Relaxed surfaces of Pr4BBr5 (C2/m)

Miller indices refer to the conventional cell with roughly a = 18.7 Å, b = 4.1 Å, c = 8.5 Å, beta = 103.3°. A slab's termination, or an adsorbate's site, needn't be the most stable one. Unless it was free, the lattice is the bulk crystal's, which may come from another functional.

A (401) slab (3 B, 15 Br and 12 Pr atoms), relaxed in r2SCAN+rVV10 with the first 17 atoms held:
30
Lattice="4.0792 0 0 2.0396 21.0953 0 0 0 29.9567" pbc="T T F"
Pr 4.079 3.412 12.23
Pr 2.04 10.505 12.587
Br 2.04 5.577 13.208
Br 4.079 12.694 13.183
Br 2.04 19.555 13.233
Pr 2.04 0.649 13.828
Pr 4.079 7.742 14.186
Br 4.079 16.341 14.862
B 2.04 9.387 14.978
Br 4.079 2.434 15.094
Pr 4.079 11.033 15.771
Pr 2.04 18.126 16.129
Br 2.04 13.198 16.749
Br 4.079 20.315 16.724
Br 4.079 6.08 16.774
Pr 2.04 8.27 17.369
Pr 4.079 15.363 17.727
Br 4.079 1.057 7.78
Pr 2.04 2.861 9.093
Br 4.079 4.999 9.589
Pr 4.079 0.186 10.706
Br 4.079 8.754 11.272
B 2.04 1.737 11.415
B 2.04 16.986 18.53
Br 4.079 10.025 18.677
Pr 4.079 18.759 19.376
Br 2.04 20.7 20.28
Br 4.079 13.747 20.352
Pr 2.04 15.872 20.867
Br 4.079 17.571 22.22
